Relaxed structures from a DFT study of the gas-phase insertion MoCl4 + SiH2 → Mo(SiH2Cl)Cl3

They can include metastable forms and fragments. Learned potentials proposed many of the starting structures.

A free molecule (4 Cl, 2 H, 1 Mo and 1 Si atoms, triplet), relaxed in ωB97X-D3(BJ):
8
pbc="F F F"
Mo 0.209 1.292 0.406
Cl 1.888 0.768 1.761
Cl 0.596 2.05 -1.645
Cl -1.815 1.582 1.283
Si -0.284 -1.011 -0.272
H -1.402 -1.059 -1.245
H -0.593 -1.864 0.9
Cl 1.401 -1.758 -1.187

A free molecule (4 Cl, 2 H, 1 Mo and 1 Si atoms, singlet), relaxed in ωB97X-D3(BJ):
8
pbc="F F F"
Mo 0.452 1.082 -0.695
Cl 1.969 -0.061 -1.845
Cl 1.004 2.234 1.12
Cl -1.479 1.545 -1.689
Si -0.473 -0.839 0.5
H -0.96 -1.88 -0.437
H -1.563 -0.434 1.42
Cl 1.05 -1.646 1.626

The reactants' complex (4 Cl, 2 H, 1 Mo and 1 Si atoms, triplet), relaxed in ωB97X-D3(BJ):
8
pbc="F F F"
Mo -0.594 -0.451 0.345
Cl 1.382 -1.236 -0.61
Cl -0.559 -0.155 2.548
Cl -1.671 -2.445 0.221
Cl -2.012 0.88 -0.733
Si 1.869 1.054 -0.479
H 1.045 1.264 -1.737
H 0.54 1.09 0.444
